Relaxed point defects in ZnGeN2 (I-42d)

Each is one defect in a periodic cell, named by the atoms that it adds and removes. Nearby atoms may have rearranged, and its site needn't be the most stable one. Unless it was free, the lattice is the bulk crystal's, which may come from another functional.

S in place of one N atom (Ge38N75SZn38, charge +1), relaxed in r2SCAN:
152
Lattice="-2.2759 11.3797 -4.3711 9.1038 0 8.7422 9.1038 4.5519 -8.7422" pbc="T T T"
Zn 6.82 13.638 -10.936
N 7.96 10.382 -9.841
N 5.688 12.378 -9.846
N 7.964 14.856 -9.776
Zn 4.568 13.658 -8.76
Zn 9.092 9.122 -8.747
Ge 6.819 11.381 -8.745
Zn 9.117 13.597 -8.679
N 7.8 8.007 -7.655
N 10.372 10.237 -7.65
N 5.799 10.26 -7.654
N 3.304 12.517 -7.675
S 10.238 5.692 -7.648
N 7.822 12.493 -7.627
N 10.387 14.784 -7.638
Ge 6.822 4.546 -6.559
Zn 4.553 6.832 -6.565
Ge 6.796 9.142 -6.553
Ge 11.375 9.117 -6.551
Zn 4.546 11.391 -6.549
Zn 9.102 11.369 -6.544
Ge 6.828 13.646 -6.543
Ge 11.383 13.637 -6.548
Zn 8.902 7.003 -6.354
N 5.691 3.545 -5.471
N 5.685 8.107 -5.466
N 3.41 10.114 -5.462
N 7.956 10.114 -5.451
N 12.516 10.104 -5.462
N 10.24 12.641 -5.46
N 5.685 12.651 -5.453
N 12.52 14.65 -5.464
N 7.942 5.533 -5.426
N 12.552 5.538 -5.425
N 10.245 8.13 -5.429
Ge 4.561 4.56 -4.385
Zn 2.285 6.839 -4.39
Zn 11.38 6.826 -4.362
Ge 0.001 9.083 -4.38
Ge 4.551 9.111 -4.37
Ge 13.657 9.101 -4.373
Zn 2.285 11.387 -4.368
Zn 6.826 11.393 -4.355
Zn 11.37 11.366 -4.37
Ge 13.631 13.616 -4.376
Ge 9.108 13.654 -4.366
Ge 9.105 4.538 -4.345
Zn 6.803 6.839 -4.346
Ge 9.096 9.137 -4.337
N 3.561 3.422 -3.29
N 8.101 3.4 -3.27
N 1.001 5.719 -3.303
N 5.561 5.684 -3.275
N 10.116 5.686 -3.279
N 14.677 5.701 -3.268
N -1.008 7.966 -3.283
N 3.56 7.957 -3.286
N 8.1 7.966 -3.274
N 12.654 7.96 -3.283
N 1.045 10.198 -3.279
N 5.557 10.243 -3.274
N 14.659 10.239 -3.284
N 10.108 10.255 -3.255
N 3.547 12.517 -3.273
N 8.1 12.525 -3.269
N 12.633 12.496 -3.277
N 14.631 14.757 -3.277
Ge 4.6 2.289 -2.229
Zn 11.387 4.546 -2.178
Zn 2.293 4.609 -2.249
Zn 6.84 4.553 -2.189
Ge -0.001 6.831 -2.187
Ge 4.562 6.826 -2.189
Ge 9.11 6.827 -2.185
Ge 13.658 6.833 -2.182
Zn 2.319 9.064 -2.168
Zn 6.827 9.108 -2.178
Zn 11.383 9.099 -2.19
Zn 15.93 9.109 -2.193
Ge 4.556 11.38 -2.181
Ge 9.102 11.395 -2.17
Ge 13.652 11.369 -2.189
Zn 11.379 13.652 -2.182
Ge 0.131 11.199 -2.027
N 1.138 3.351 -1.155
N 3.451 1.285 -1.136
N 5.701 3.285 -1.097
N 10.247 3.275 -1.091
N 3.418 5.828 -1.099
N 7.976 5.817 -1.1
N 12.525 5.821 -1.094
N 17.047 5.851 -1.129
N 1.142 7.824 -1.086
N 5.698 7.826 -1.096
N 10.247 7.829 -1.097
N 14.791 7.844 -1.094
N 3.426 10.368 -1.085
N 7.967 10.378 -1.089
N 12.513 10.37 -1.099
N 5.691 12.385 -1.088
N 10.243 12.393 -1.082
Ge 2.407 2.453 -0.164
Ge 6.829 2.279 0.007
Zn 9.111 4.548 0.001
Zn 13.66 4.549 -0.001
Zn 4.591 4.587 -0.018
Ge 2.282 6.821 0.003
Ge 6.838 6.818 -0.012
Ge 11.385 6.827 -0.002
Ge 15.922 6.842 -0.005
Zn 4.563 9.09 0
Zn 9.112 9.103 -0.009
Zn 13.648 9.107 -0.007
Ge 2.319 11.366 0.04
Ge 6.828 11.379 0.001
Ge 11.384 11.378 -0.007
N 7.836 3.416 1.095
N 12.392 3.413 1.092
N 3.318 3.451 1.091
N 5.836 5.695 1.092
N 10.382 5.688 1.088
N 14.937 5.693 1.089
N 3.285 7.958 1.093
N 7.846 7.953 1.071
N 12.387 7.968 1.089
N 5.827 10.234 1.094
N 10.38 10.247 1.09
Zn 4.559 2.268 2.187
Zn 9.105 2.283 2.193
Ge 6.83 4.552 2.185
Ge 11.386 4.552 2.182
Zn 4.552 6.813 2.179
Zn 9.111 6.823 2.175
Ge 6.829 9.065 2.157
Ge 11.385 9.108 2.178
Zn 4.537 11.367 2.168
Zn 9.106 11.378 2.172
N 7.974 10.077 3.245
N 5.686 3.546 3.272
N 10.246 3.555 3.28
N 7.966 5.562 3.269
N 12.525 5.561 3.27
N 5.689 8.085 3.271
N 10.244 8.102 3.265
Zn 6.635 11.209 4.17
Zn 6.833 2.286 4.365
Zn 11.382 2.286 4.372
Ge 9.105 4.567 4.36
Zn 6.825 6.818 4.367
N 10.11 1.142 5.464
N 8.098 3.43 5.451
Ge 9.101 2.293 6.53

S in place of one N atom (Ge20N39SZn20, charge +1), loosely relaxed in HSE06:
80
Lattice="-4.5519 0 8.7422 -9.1038 4.5519 0 -6.8278 -6.8278 -4.3711" pbc="T T T"
N -12.62 -3.457 -3.279
S -14.79 -1.139 -3.281
Zn -11.33 -4.587 -2.168
Ge -9.128 -2.24 -2.184
Zn -11.384 -0.002 -2.192
Zn -7.03 -4.378 -1.985
Ge -13.525 -2.463 -2.028
N -7.987 -5.859 -1.058
N -10.227 -3.267 -1.083
N -5.684 -3.236 -1.073
N -12.484 -1.302 -1.065
N -7.969 -1.266 -1.094
N -3.419 -1.289 -1.092
N -10.249 1.277 -1.101
N -14.794 -3.341 -1.038
Zn -9.113 -4.55 0.036
Ge -15.932 -2.296 0.017
Ge -11.339 -2.279 0.036
Ge -6.819 -2.227 0.013
Zn -13.654 -0.006 -0.015
Zn -9.098 0.022 -0.003
Zn -4.542 0.004 0.002
Ge -11.409 2.241 -0.005
Ge -6.825 2.254 -0.002
N -10.381 -5.694 1.11
N -12.364 -3.411 1.096
N -7.803 -3.398 1.077
N -14.918 -1.149 1.067
N -10.372 -1.111 1.092
N -5.822 -1.114 1.107
N -12.392 1.117 1.091
N -7.819 1.145 1.102
N -3.246 1.13 1.09
N -10.419 3.37 1.099
Zn -9.071 -2.217 2.143
Ge -15.886 0.013 2.138
Ge -11.376 -4.548 2.178
Zn -18.206 -2.285 2.185
Zn -13.654 -2.284 2.184
Zn -4.543 -2.269 2.185
Ge -11.387 -0.002 2.19
Ge -6.814 0.021 2.196
Ge -2.278 -0.015 2.19
Zn -9.114 2.257 2.187
N -12.542 -5.526 3.248
N -10.238 -3.492 3.22
N -17.03 -0.977 3.229
N -14.802 -3.557 3.275
N -12.525 -1 3.269
N -7.952 -0.975 3.28
N -3.411 -0.999 3.284
N -14.787 0.999 3.265
N -10.252 0.989 3.28
N -5.674 0.999 3.296
Ge -8.968 -4.375 4.204
Ge -13.664 -4.542 4.367
Zn -15.928 -2.271 4.364
Zn -11.39 -2.264 4.368
Zn -6.785 -2.237 4.352
Ge -13.659 -0.006 4.356
Ge -9.113 -0.001 4.366
Ge -4.537 -0.003 4.38
Zn -6.814 2.225 4.435
Zn -11.378 2.27 4.375
N -12.66 1.119 5.446
N -12.696 -3.377 5.457
N -8.074 -3.373 5.454
N -14.67 -1.122 5.455
N -10.104 -1.141 5.454
N -5.531 -1.133 5.474
N -8.128 1.12 5.476
N -10.1 3.405 5.474
Ge -9.109 -2.259 6.549
Zn -11.377 0 6.549
Zn -6.852 -0.015 6.538
Ge -13.654 2.24 6.532
Ge -9.11 2.266 6.563
N -12.512 3.234 7.626
N -10.241 1.272 7.651
Zn -4.751 -0.181 8.545

S in place of one N atom (Ge20N39SZn20, atomic moments summing to 0.6 μB), loosely relaxed in HSE06:
80
Lattice="-4.5519 0 8.7422 -9.1038 4.5519 0 -6.8278 -6.8278 -4.3711" pbc="T T T"
N -12.616 -3.458 -3.284
S -14.781 -1.14 -3.281
Zn -11.331 -4.585 -2.167
Ge -9.127 -2.241 -2.182
Zn -11.384 -0.002 -2.19
Zn -7.029 -4.38 -1.987
Ge -13.517 -2.47 -2.024
N -7.988 -5.859 -1.058
N -10.228 -3.268 -1.083
N -5.685 -3.239 -1.073
N -12.483 -1.297 -1.063
N -7.97 -1.262 -1.095
N -3.419 -1.285 -1.09
N -10.248 1.274 -1.099
N -14.797 -3.343 -1.039
Zn -9.114 -4.55 0.034
Ge -15.934 -2.298 0.015
Ge -11.34 -2.279 0.035
Ge -6.821 -2.228 0.011
Zn -13.654 -0.004 -0.016
Zn -9.098 0.021 -0.002
Zn -4.542 0.005 0.002
Ge -11.408 2.242 -0.006
Ge -6.824 2.256 -0.006
N -10.381 -5.693 1.111
N -12.366 -3.41 1.096
N -7.805 -3.398 1.078
N -14.918 -1.149 1.065
N -10.372 -1.112 1.094
N -5.823 -1.115 1.106
N -12.392 1.119 1.093
N -7.818 1.147 1.101
N -3.246 1.131 1.091
N -10.418 3.369 1.1
Zn -9.072 -2.22 2.146
Ge -15.886 0.014 2.137
Ge -11.379 -4.547 2.18
Zn -18.206 -2.286 2.187
Zn -13.654 -2.283 2.184
Zn -4.544 -2.268 2.185
Ge -11.387 -0.001 2.191
Ge -6.815 0.021 2.195
Ge -2.278 -0.016 2.191
Zn -9.114 2.257 2.188
N -10.242 -3.491 3.223
N -17.029 -0.981 3.226
N -12.542 -5.53 3.25
N -14.802 -3.556 3.273
N -12.525 -1.001 3.269
N -7.953 -0.976 3.279
N -3.412 -1 3.284
N -14.786 0.999 3.264
N -10.252 0.99 3.281
N -5.674 1 3.295
Ge -8.96 -4.369 4.199
Zn -6.787 -2.238 4.349
Ge -13.664 -4.541 4.365
Zn -15.928 -2.27 4.361
Zn -11.391 -2.264 4.367
Ge -13.659 -0.005 4.355
Ge -9.112 -0.001 4.366
Ge -4.538 -0.002 4.38
Zn -6.814 2.227 4.432
Zn -11.379 2.271 4.374
N -12.66 1.119 5.446
N -12.695 -3.377 5.456
N -8.071 -3.371 5.458
N -14.67 -1.123 5.454
N -10.103 -1.143 5.455
N -5.534 -1.133 5.472
N -8.127 1.12 5.476
N -10.103 3.404 5.475
Zn -11.377 0 6.548
Zn -6.851 -0.015 6.54
Ge -13.656 2.242 6.533
Ge -9.108 -2.26 6.553
Ge -9.111 2.267 6.564
N -10.24 1.268 7.65
N -12.513 3.234 7.625
Zn -4.751 -0.18 8.546
